Relaxed structures from a DFT study of a free-standing (001) film of 6 cation layers cut from brookite (Pbca) TiO2; indexed on a 9.2 × 5.4 × 5.1 Å cell, with 2 HCl taken up on each face per 50 Å² cell

They can include metastable forms, forms that only their symmetry keeps from distorting, and reference structures, such as a clean host or a free molecule. Many lattices were held, and may come from another functional. Learned potentials proposed many of the starting structures, and made any amorphous part.

A film (4 Cl, 4 H, 48 O and 24 Ti atoms), relaxed in r2SCAN+rVV10:
80
Lattice="5.4414 0 0 0 9.1668 0 0 0 32.1" pbc="T T F"
Cl 1.478 4.614 6.981
Cl 4.198 9.134 6.982
H 1.358 6.663 8.163
H 4.078 7.086 8.163
O 0.757 1.802 8.396
O 3.478 2.78 8.397
Ti 4.449 1.36 8.76
Ti 1.729 3.221 8.76
O 3.789 6.647 8.983
O 1.068 7.102 8.984
O 3.405 0.135 9.836
O 0.686 4.447 9.836
Ti 5.119 5.986 10.252
Ti 2.398 7.762 10.253
O 4.757 2.06 10.723
O 2.037 2.521 10.724
O 3.536 6.824 11.313
O 0.815 6.923 11.313
Ti 3.15 1.263 11.54
Ti 0.429 3.318 11.54
O 4.606 4.72 11.707
O 1.887 9.027 11.709
O 4.618 0.078 12.527
O 1.897 4.503 12.529
Ti 3.257 5.696 12.844
Ti 0.535 8.053 12.843
O 3.253 2.082 13.262
O 0.533 2.496 13.259
O 4.88 6.691 13.719
O 2.161 7.057 13.716
Ti 2.132 3.408 14.15
Ti 4.853 1.172 14.152
O 3.548 4.633 14.415
O 0.826 9.112 14.416
O 3.539 0.085 15.101
O 0.82 4.495 15.101
Ti 4.952 5.795 15.356
Ti 2.231 7.949 15.358
O 4.818 2.116 15.839
O 2.098 2.466 15.842
O 3.355 6.697 16.257
O 0.635 7.047 16.26
Ti 3.221 1.213 16.742
Ti 0.501 3.368 16.743
O 4.633 4.668 16.998
O 1.914 9.078 16.998
O 4.626 0.051 17.684
O 1.905 4.53 17.685
Ti 3.321 5.755 17.95
Ti 0.599 7.991 17.948
O 3.293 2.105 18.383
O 0.573 2.471 18.38
O 4.921 6.667 18.84
O 2.201 7.08 18.837
Ti 4.918 1.11 19.256
Ti 2.196 3.467 19.255
O 3.556 4.659 19.57
O 0.835 9.085 19.572
O 3.567 0.136 20.39
O 0.847 4.442 20.392
Ti 5.025 5.845 20.56
Ti 2.304 7.899 20.559
O 4.638 2.239 20.786
O 1.917 2.338 20.787
O 3.417 6.641 21.376
O 0.696 7.102 21.376
Ti 3.055 1.4 21.847
Ti 0.335 3.176 21.848
O 4.768 4.716 22.264
O 2.049 9.027 22.264
O 4.385 2.06 23.115
O 1.664 2.516 23.116
Ti 3.725 5.94 23.341
Ti 1.005 7.803 23.34
O 1.976 6.383 23.703
O 4.697 7.359 23.704
H 1.375 2.076 23.936
H 4.096 2.499 23.936
Cl 1.253 0.029 25.118
Cl 3.975 4.548 25.119

A film (4 Cl, 4 H, 48 O and 24 Ti atoms), relaxed in r2SCAN+rVV10:
80
Lattice="5.4414 0 0 0 9.1668 0 0 0 32.1" pbc="T T F"
Cl 4.203 0.01 7.027
Cl 1.48 4.644 7.024
H 1.362 6.695 8.206
H 4.086 7.129 8.206
O 0.766 1.837 8.446
O 3.487 2.82 8.45
Ti 4.457 1.399 8.809
Ti 1.735 3.259 8.806
O 3.793 6.684 9.022
O 1.071 7.135 9.025
O 3.411 0.17 9.881
O 0.689 4.481 9.882
Ti 5.117 6.019 10.293
Ti 2.399 7.796 10.295
O 4.764 2.094 10.773
O 2.042 2.556 10.772
O 3.531 6.85 11.352
O 0.812 6.959 11.353
Ti 3.153 1.294 11.581
Ti 0.438 3.356 11.59
O 4.608 4.753 11.753
O 1.887 9.06 11.751
O 4.615 0.11 12.575
O 1.897 4.536 12.576
Ti 3.252 5.717 12.888
Ti 0.529 8.083 12.883
O 3.259 2.114 13.31
O 0.54 2.526 13.309
O 4.886 6.725 13.76
O 2.164 7.097 13.762
Ti 4.856 1.218 14.193
Ti 2.146 3.425 14.221
O 3.549 4.668 14.461
O 0.829 9.15 14.457
O 0.815 4.52 15.143
O 3.54 0.127 15.162
Ti 4.96 5.842 15.406
Ti 2.202 7.997 15.391
O 4.836 2.149 15.883
O 2.121 2.5 15.897
O 3.356 6.747 16.283
O 0.636 7.094 16.297
Ti 3.253 1.211 16.798
Ti 0.49 3.425 16.777
O 4.635 4.711 17.037
O 1.911 9.129 17.058
O 4.619 0.113 17.741
O 1.91 4.562 17.671
Ti 3.243 5.827 17.95
Ti 0.533 8.092 17.99
O 3.376 2.159 18.459
O 0.609 2.51 18.457
O 4.875 6.719 18.866
O 2.149 7.093 18.884
Ti 2.211 3.43 19.246
Ti 4.932 1.253 19.468
O 3.561 4.706 19.566
O 0.809 9.111 19.627
O 0.876 4.532 20.313
O 3.513 0.133 20.372
Ti 4.91 5.76 20.473
Ti 2.21 7.925 20.603
O 2.175 2.498 20.861
O 4.893 2.106 21.118
O 3.327 6.647 21.446
O 0.52 7.112 21.436
Ti 3.259 1.198 21.985
Ti 0.911 3.464 21.95
O 4.62 4.504 22.147
O 1.855 9.055 22.168
O 1.734 4.805 22.829
O 4.536 0.368 23.032
Ti 0.325 8.228 22.971
Ti 3.419 5.458 23.056
O 2.006 2.245 23.216
O 4.519 6.892 23.83
H 2.343 2.676 24.022
H 4.742 6.732 24.756
Cl 1.567 7.904 24.843
Cl 3.65 4.342 25.076

A film (4 Cl, 4 H, 48 O and 24 Ti atoms), relaxed in r2SCAN+rVV10:
80
Lattice="5.4414 0 0 0 9.1668 0 0 0 32.1" pbc="T T F"
Cl 4.198 0.02 6.991
Cl 1.476 4.653 6.99
H 1.365 6.702 8.171
H 4.085 7.141 8.17
O 0.762 1.846 8.413
O 3.482 2.829 8.413
Ti 4.452 1.407 8.773
Ti 1.731 3.267 8.773
O 3.792 6.698 8.988
O 1.071 7.144 8.988
O 3.408 0.183 9.848
O 0.689 4.493 9.848
Ti 5.115 6.031 10.258
Ti 2.394 7.81 10.258
O 4.759 2.107 10.739
O 2.038 2.569 10.74
O 3.526 6.864 11.315
O 0.805 6.977 11.316
Ti 3.152 1.308 11.553
Ti 0.431 3.367 11.553
O 4.603 4.766 11.713
O 1.883 9.075 11.714
O 4.611 0.126 12.543
O 1.891 4.549 12.545
Ti 0.528 8.104 12.848
Ti 3.25 5.739 12.85
O 3.251 2.126 13.28
O 0.531 2.546 13.278
O 4.882 6.734 13.72
O 2.162 7.11 13.717
Ti 4.853 1.228 14.175
Ti 2.132 3.446 14.173
O 3.552 4.676 14.42
O 0.829 9.164 14.42
O 3.544 0.139 15.124
O 0.824 4.535 15.124
Ti 4.951 5.832 15.354
Ti 2.229 8.008 15.355
O 4.828 2.162 15.866
O 2.108 2.516 15.869
O 3.348 6.739 16.243
O 0.628 7.1 16.246
Ti 3.225 1.255 16.776
Ti 0.505 3.422 16.777
O 4.63 4.711 16.998
O 1.909 9.132 16.998
O 4.624 0.127 17.691
O 1.903 4.549 17.692
Ti 3.28 5.797 17.921
Ti 0.558 8.046 17.919
O 0.57 2.534 18.448
O 3.29 2.14 18.451
O 4.861 6.747 18.805
O 2.141 7.098 18.802
Ti 4.927 1.173 19.314
Ti 2.205 3.502 19.313
O 3.57 4.698 19.541
O 0.849 9.143 19.542
O 3.58 0.096 20.334
O 0.859 4.579 20.335
Ti 4.932 5.927 20.522
Ti 2.211 7.916 20.521
O 4.806 2.118 21.004
O 2.085 2.559 21.006
O 3.333 6.693 21.337
O 0.613 7.148 21.338
Ti 3.14 1.259 21.799
Ti 0.419 3.419 21.8
O 4.624 4.759 22.175
O 1.903 9.085 22.174
Ti 3.641 5.98 23.328
Ti 0.92 7.868 23.328
O 3.974 1.445 23.392
O 1.254 3.238 23.393
O 1.895 6.43 23.654
O 4.615 7.418 23.651
H 3.509 1.287 24.228
H 0.792 3.406 24.229
Cl 1.322 0.01 25.107
Cl 4.048 4.675 25.11

A film (4 Cl, 4 H, 48 O and 24 Ti atoms), relaxed in r2SCAN+rVV10:
80
Lattice="5.4414 0 0 0 9.1668 0 0 0 32" pbc="T T F"
Cl 1.805 4.85 7.022
Cl 3.88 1.299 7.263
H 0.703 2.466 7.342
H 3.109 6.512 8.075
O 0.931 2.302 8.266
O 3.447 6.943 8.881
Ti 2.035 3.732 9.042
Ti 5.131 0.966 9.129
O 0.92 8.825 9.065
O 3.719 4.383 9.271
O 3.6 0.133 9.93
O 0.835 4.684 9.953
Ti 4.541 5.726 10.149
Ti 2.195 7.991 10.112
O 4.936 2.076 10.664
O 2.128 2.542 10.651
O 0.558 7.083 10.976
O 3.276 6.688 11.237
Ti 3.244 1.262 11.49
Ti 0.549 3.435 11.629
O 1.94 9.056 11.723
O 4.579 4.656 11.787
O 4.641 0.075 12.473
O 1.893 4.482 12.534
Ti 0.517 7.933 12.626
Ti 3.24 5.751 12.854
O 3.312 2.094 13.215
O 0.587 2.466 13.234
O 4.85 6.678 13.637
O 2.081 7.035 13.639
Ti 4.919 1.11 14.101
Ti 2.22 3.35 14.169
O 3.545 4.627 14.427
O 0.836 9.082 14.352
O 3.544 0.069 15.056
O 0.815 4.467 15.056
Ti 4.969 5.775 15.325
Ti 2.17 7.991 15.292
O 4.836 2.094 15.798
O 2.121 2.441 15.826
O 3.336 6.702 16.178
O 0.621 7.051 16.206
Ti 3.288 1.153 16.712
Ti 0.49 3.369 16.679
O 4.643 4.677 16.947
O 1.914 9.075 16.948
O 1.913 4.517 17.577
O 4.622 0.062 17.652
Ti 3.238 5.794 17.834
Ti 0.539 8.034 17.903
O 3.376 2.109 18.364
O 0.607 2.467 18.367
O 4.871 6.678 18.769
O 2.146 7.05 18.789
Ti 2.218 3.393 19.15
Ti 4.94 1.211 19.377
O 3.566 4.662 19.469
O 0.817 9.069 19.531
O 0.88 4.489 20.217
O 3.517 0.088 20.28
Ti 4.909 5.71 20.375
Ti 2.213 7.882 20.513
O 2.181 2.456 20.767
O 4.899 2.061 21.027
O 0.521 7.068 21.339
O 3.329 6.603 21.352
Ti 3.263 1.153 21.892
Ti 0.917 3.418 21.855
O 4.623 4.461 22.049
O 1.857 9.011 22.074
O 1.738 4.76 22.734
O 4.537 0.32 22.939
Ti 0.326 8.178 22.875
Ti 3.423 5.413 22.961
O 2.009 2.2 23.122
O 4.525 6.843 23.737
H 2.347 2.632 23.928
H 4.752 6.679 24.662
Cl 1.578 7.842 24.74
Cl 3.659 4.29 24.978

A film (4 Cl, 4 H, 48 O and 24 Ti atoms), relaxed in r2SCAN+rVV10:
80
Lattice="5.4414 0 0 0 9.1668 0 0 0 32" pbc="T T F"
Cl 1.628 4.934 7.012
Cl 3.836 1.407 7.291
H 5.217 6.221 7.689
O 1.021 2.222 8.413
O 4.875 6.717 8.455
H 0.004 7.538 8.58
Ti 1.978 3.683 8.888
Ti 5.227 1.081 9.027
O 0.866 8.755 9.052
O 3.69 4.381 9.198
O 3.559 0.092 9.936
O 0.852 4.598 9.958
Ti 4.61 5.555 10.134
Ti 2.112 8.132 10.322
O 4.959 2.064 10.674
O 2.196 2.583 10.753
O 3.22 6.62 10.96
O 0.548 7.087 11.098
Ti 3.331 1.312 11.466
Ti 0.628 3.392 11.627
O 4.6 4.639 11.814
O 1.876 9.15 11.785
O 4.604 0.091 12.519
O 1.881 4.524 12.545
Ti 0.467 7.926 12.705
Ti 3.239 5.757 12.771
O 3.332 2.133 13.243
O 0.614 2.467 13.256
O 4.809 6.693 13.639
O 2.115 7.077 13.602
Ti 4.906 1.141 14.122
Ti 2.227 3.365 14.182
O 3.523 4.686 14.386
O 0.813 9.09 14.398
O 3.53 0.088 15.075
O 0.797 4.485 15.061
Ti 4.942 5.777 15.335
Ti 2.165 8.002 15.284
O 4.825 2.113 15.817
O 2.119 2.471 15.838
O 3.317 6.715 16.187
O 0.607 7.06 16.204
Ti 3.273 1.159 16.729
Ti 0.482 3.386 16.686
O 4.617 4.688 16.942
O 1.902 9.087 16.959
O 1.892 4.537 17.589
O 4.609 0.076 17.66
Ti 3.22 5.813 17.846
Ti 0.529 8.043 17.899
O 3.363 2.123 18.378
O 0.595 2.482 18.374
O 4.858 6.69 18.772
O 2.13 7.065 18.795
Ti 2.206 3.407 19.159
Ti 4.93 1.224 19.386
O 3.553 4.677 19.475
O 0.803 9.081 19.536
O 0.866 4.505 20.226
O 3.504 0.103 20.289
Ti 4.895 5.726 20.382
Ti 2.197 7.901 20.522
O 2.166 2.472 20.775
O 4.886 2.076 21.036
O 0.506 7.085 21.348
O 3.314 6.618 21.358
Ti 3.25 1.17 21.899
Ti 0.903 3.435 21.863
O 4.608 4.476 22.057
O 1.843 9.028 22.082
O 1.723 4.778 22.743
O 4.523 0.337 22.948
Ti 0.311 8.196 22.884
Ti 3.409 5.429 22.967
O 1.999 2.217 23.13
O 4.508 6.861 23.744
H 2.336 2.648 23.936
H 4.732 6.7 24.67
Cl 1.558 7.869 24.753
Cl 3.639 4.313 24.988

A film (4 Cl, 4 H, 48 O and 24 Ti atoms), relaxed in r2SCAN+rVV10:
80
Lattice="5.4414 0 0 0 9.1668 0 0 0 32" pbc="T T F"
Cl 1.634 4.934 7.005
Cl 3.84 1.41 7.285
H 5.219 6.221 7.679
O 1.028 2.222 8.403
O 4.88 6.717 8.447
H 0.01 7.537 8.569
Ti 1.987 3.682 8.879
Ti 5.235 1.081 9.017
O 0.874 8.754 9.04
O 3.7 4.379 9.188
O 3.567 0.09 9.929
O 0.862 4.597 9.95
Ti 4.619 5.553 10.125
Ti 2.117 8.13 10.312
O 4.968 2.062 10.665
O 2.205 2.581 10.745
O 3.227 6.617 10.95
O 0.554 7.088 11.087
Ti 3.342 1.307 11.456
Ti 0.637 3.39 11.619
O 4.608 4.637 11.803
O 1.882 9.15 11.774
O 4.611 0.093 12.513
O 1.888 4.523 12.538
Ti 0.47 7.928 12.695
Ti 3.246 5.758 12.759
O 3.342 2.131 13.235
O 0.622 2.469 13.251
O 4.816 6.692 13.63
O 2.123 7.077 13.585
Ti 4.911 1.146 14.124
Ti 2.239 3.361 14.17
O 3.537 4.681 14.372
O 0.82 9.09 14.387
O 3.535 0.091 15.062
O 0.817 4.487 15.065
Ti 4.943 5.773 15.325
Ti 2.175 8.01 15.265
O 4.834 2.117 15.818
O 2.133 2.471 15.828
O 3.313 6.699 16.173
O 0.612 7.054 16.183
Ti 3.271 1.161 16.736
Ti 0.503 3.398 16.675
O 4.629 4.684 16.935
O 1.911 9.079 16.938
O 4.626 0.081 17.614
O 1.909 4.489 17.628
Ti 3.207 5.809 17.831
Ti 0.535 8.024 17.877
O 3.323 2.093 18.415
O 0.63 2.478 18.371
O 4.824 6.701 18.75
O 2.104 7.039 18.766
Ti 2.2 3.412 19.242
Ti 4.976 1.242 19.305
O 3.557 4.647 19.463
O 0.836 9.078 19.488
O 3.564 0.02 20.226
O 0.837 4.532 20.197
Ti 4.809 5.779 20.382
Ti 2.105 7.863 20.543
O 4.892 2.082 20.913
O 2.219 2.552 21.051
O 3.241 6.589 21.255
O 0.478 7.107 21.334
Ti 3.33 1.039 21.688
Ti 0.825 3.616 21.875
O 4.583 4.573 22.05
O 1.879 9.08 22.072
O 1.745 4.79 22.811
O 4.573 0.414 22.959
Ti 0.212 8.087 22.982
Ti 3.457 5.489 23.12
H 5.434 1.632 23.432
O 0.563 2.454 23.555
O 4.421 6.946 23.597
H 0.219 2.95 24.321
Cl 1.612 7.746 24.71
Cl 3.809 4.236 24.995
